Relaxed structures from a DFT study of Al at the Σ7 (321)[-111] symmetric tilt grain boundary in bcc Mo

They can include metastable forms and reference structures, such as a clean host or a free molecule. Learned potentials proposed many of the starting structures, and made any amorphous part.

A bicrystal and its third vector (Mo150), relaxed in r2SCAN:
150
Lattice="7.2764 6.8065 0 -6.3669 6.8065 0 0 0 25.736" pbc="T T T"
Mo -0.881 1.079 0.566
Mo -4.519 7.885 0.566
Mo -1.791 7.885 0.566
Mo 0.938 7.885 0.566
Mo 3.666 7.885 0.566
Mo -1.852 3.612 0.889
Mo 0.877 3.612 0.889
Mo 3.605 3.612 0.889
Mo -0.033 10.418 0.889
Mo 2.696 10.418 0.889
Mo -5.453 5.923 2.045
Mo -2.724 5.923 2.045
Mo 0.005 5.923 2.045
Mo 2.733 5.923 2.045
Mo 5.462 5.923 2.045
Mo 0 1.627 2.905
Mo -3.638 8.433 2.905
Mo -0.91 8.433 2.905
Mo 1.819 8.433 2.905
Mo 4.548 8.433 2.905
Mo -3.625 4.004 3.63
Mo -0.896 4.004 3.63
Mo 1.833 4.004 3.63
Mo -1.806 10.811 3.63
Mo 0.923 10.811 3.63
Mo -4.557 6.442 4.538
Mo -1.828 6.442 4.538
Mo 0.9 6.442 4.538
Mo 3.629 6.442 4.538
Mo 6.358 6.442 4.538
Mo -1.823 2.075 5.374
Mo 0.906 2.075 5.374
Mo -2.733 8.881 5.374
Mo -0.004 8.881 5.374
Mo 2.725 8.881 5.374
Mo -2.727 4.497 6.192
Mo 0.001 4.497 6.192
Mo 2.73 4.497 6.192
Mo -0.908 11.303 6.192
Mo 1.82 11.303 6.192
Mo -0.001 0.131 7.052
Mo -3.639 6.937 7.052
Mo -0.911 6.937 7.052
Mo 1.818 6.937 7.052
Mo 4.547 6.937 7.052
Mo -0.91 2.561 7.913
Mo 1.818 2.561 7.913
Mo -1.82 9.368 7.913
Mo 0.909 9.368 7.913
Mo 3.637 9.368 7.913
Mo -4.543 4.977 8.71
Mo -1.815 4.977 8.71
Mo 0.914 4.977 8.71
Mo 3.642 4.977 8.71
Mo 0.004 11.784 8.71
Mo -5.449 7.437 9.567
Mo -2.72 7.437 9.567
Mo 0.009 7.437 9.567
Mo 2.737 7.437 9.567
Mo 5.466 7.437 9.567
Mo -2.721 3.026 10.506
Mo 0.008 3.026 10.506
Mo 2.736 3.026 10.506
Mo -0.902 9.833 10.506
Mo 1.827 9.833 10.506
Mo -3.666 5.421 11.116
Mo -0.938 5.421 11.116
Mo 1.791 5.421 11.116
Mo 4.52 5.421 11.116
Mo 0.881 12.227 11.116
Mo -0.869 1.096 12.106
Mo -4.507 7.903 12.106
Mo -1.778 7.903 12.106
Mo 0.951 7.903 12.106
Mo 3.679 7.903 12.106
Mo -2.757 5.728 13.434
Mo -0.028 5.728 13.434
Mo 2.7 5.728 13.434
Mo 5.429 5.728 13.434
Mo 1.791 12.534 13.434
Mo -1.786 3.195 13.757
Mo 0.943 3.195 13.757
Mo -2.696 10.001 13.757
Mo 0.033 10.001 13.757
Mo 2.762 10.001 13.757
Mo -4.553 7.69 14.913
Mo -1.824 7.69 14.913
Mo 0.905 7.69 14.913
Mo 3.633 7.69 14.913
Mo 6.362 7.69 14.913
Mo -3.638 5.18 15.773
Mo -0.91 5.18 15.773
Mo 1.819 5.18 15.773
Mo 4.548 5.18 15.773
Mo 0.91 11.986 15.773
Mo -0.013 2.802 16.498
Mo 2.715 2.802 16.498
Mo -0.923 9.608 16.498
Mo 1.806 9.608 16.498
Mo 4.534 9.608 16.498
Mo -5.448 7.171 17.406
Mo -2.719 7.171 17.406
Mo 0.009 7.171 17.406
Mo 2.738 7.171 17.406
Mo 5.467 7.171 17.406
Mo -1.815 4.731 18.242
Mo 0.914 4.731 18.242
Mo 3.642 4.731 18.242
Mo 0.004 11.538 18.242
Mo 2.733 11.538 18.242
Mo -0.911 2.31 19.06
Mo 1.818 2.31 19.06
Mo -1.82 9.116 19.06
Mo 0.908 9.116 19.06
Mo 3.637 9.116 19.06
Mo -3.637 6.676 19.92
Mo -0.908 6.676 19.92
Mo 1.82 6.676 19.92
Mo 4.549 6.676 19.92
Mo 0.911 13.482 19.92
Mo -2.728 4.245 20.781
Mo 0.001 4.245 20.781
Mo 2.73 4.245 20.781
Mo -0.909 11.052 20.781
Mo 1.82 11.052 20.781
Mo 0.905 1.829 21.578
Mo -2.733 8.636 21.578
Mo -0.004 8.636 21.578
Mo 2.724 8.636 21.578
Mo 5.453 8.636 21.578
Mo -4.557 6.176 22.435
Mo -1.828 6.176 22.435
Mo 0.901 6.176 22.435
Mo 3.629 6.176 22.435
Mo 6.358 6.176 22.435
Mo -0.917 3.78 23.374
Mo 1.811 3.78 23.374
Mo -1.827 10.587 23.374
Mo 0.902 10.587 23.374
Mo 3.631 10.587 23.374
Mo 0.028 1.386 23.984
Mo -3.61 8.192 23.984
Mo -0.881 8.192 23.984
Mo 1.847 8.192 23.984
Mo 4.576 8.192 23.984
Mo -2.77 5.71 24.974
Mo -0.041 5.71 24.974
Mo 2.688 5.71 24.974
Mo 5.416 5.71 24.974
Mo 1.778 12.517 24.974

A bicrystal and its third vector (Mo60), relaxed in r2SCAN:
60
Lattice="5.4573 0 0 1.8191 6.8065 0 0 0 25.7472" pbc="T T T"
Mo 1.838 1.149 0.54
Mo 4.567 1.149 0.54
Mo 3.596 3.667 0.937
Mo 6.325 3.667 0.937
Mo 2.724 5.995 2.044
Mo 5.452 5.995 2.044
Mo 2.716 1.688 2.897
Mo 5.445 1.688 2.897
Mo 1.819 4.072 3.639
Mo 4.548 4.072 3.639
Mo 3.617 6.511 4.537
Mo 6.346 6.511 4.537
Mo 0.894 2.143 5.375
Mo 3.623 2.143 5.375
Mo 2.719 4.565 6.193
Mo 5.448 4.565 6.193
Mo 2.718 0.2 7.052
Mo 5.446 0.2 7.052
Mo 1.807 2.628 7.918
Mo 4.536 2.628 7.918
Mo 3.634 5.041 8.702
Mo 6.363 5.041 8.702
Mo 0.908 0.701 9.566
Mo 3.637 0.701 9.566
Mo 2.735 3.078 10.53
Mo 5.464 3.078 10.53
Mo 1.781 5.488 11.093
Mo 4.51 5.488 11.093
Mo 1.859 1.109 12.125
Mo 4.587 1.109 12.125
Mo 2.709 5.658 13.413
Mo 5.438 5.658 13.413
Mo 0.951 3.14 13.81
Mo 3.68 3.14 13.81
Mo 1.824 0.811 14.917
Mo 4.553 0.811 14.917
Mo 1.832 5.119 15.771
Mo 4.56 5.119 15.771
Mo 2.729 2.735 16.512
Mo 5.457 2.735 16.512
Mo 0.93 0.296 17.41
Mo 3.659 0.296 17.41
Mo 3.654 4.663 18.249
Mo 6.382 4.663 18.249
Mo 1.828 2.241 19.066
Mo 4.557 2.241 19.066
Mo 1.83 6.606 19.926
Mo 4.559 6.606 19.926
Mo 2.741 4.178 20.792
Mo 5.47 4.178 20.792
Mo 0.914 1.766 21.576
Mo 3.642 1.766 21.576
Mo 3.639 6.106 22.439
Mo 6.368 6.106 22.439
Mo 1.812 3.728 23.404
Mo 4.541 3.728 23.404
Mo 2.766 1.318 23.967
Mo 5.495 1.318 23.967
Mo 2.689 5.698 24.999
Mo 5.418 5.698 24.999

A bicrystal and its third vector (Mo30), relaxed in r2SCAN:
{"group": "P2_1", "cell": {"a": 2.729, "b": 25.748, "c": 6.867, "beta": 97.61}, "sites": [["Mo", "2a", 0.0053, 0.7261, 0.0298], ["Mo", "2a", 0.0773, 0.8875, 0.2484], ["Mo", "2a", 0.0785, 0.0692, 0.1933], ["Mo", "2a", 0.1348, 0.3587, 0.4013], ["Mo", "2a", 0.1531, 0.591, 0.4525], ["Mo", "2a", 0.2095, 0.1925, 0.6134], ["Mo", "2a", 0.2196, 0.7595, 0.6711], ["Mo", "2a", 0.2644, 0.029, 0.8371], ["Mo", "2a", 0.2708, 0.4791, 0.8307], ["Mo", "2a", 0.2909, 0.9206, 0.8814], ["Mo", "2a", 0.3561, 0.3238, 0.043], ["Mo", "2a", 0.3669, 0.6285, 0.1033], ["Mo", "2a", 0.4216, 0.162, 0.2591], ["Mo", "2a", 0.432, 0.7912, 0.3153], ["Mo", "2a", 0.4962, 0.9635, 0.5392]]}
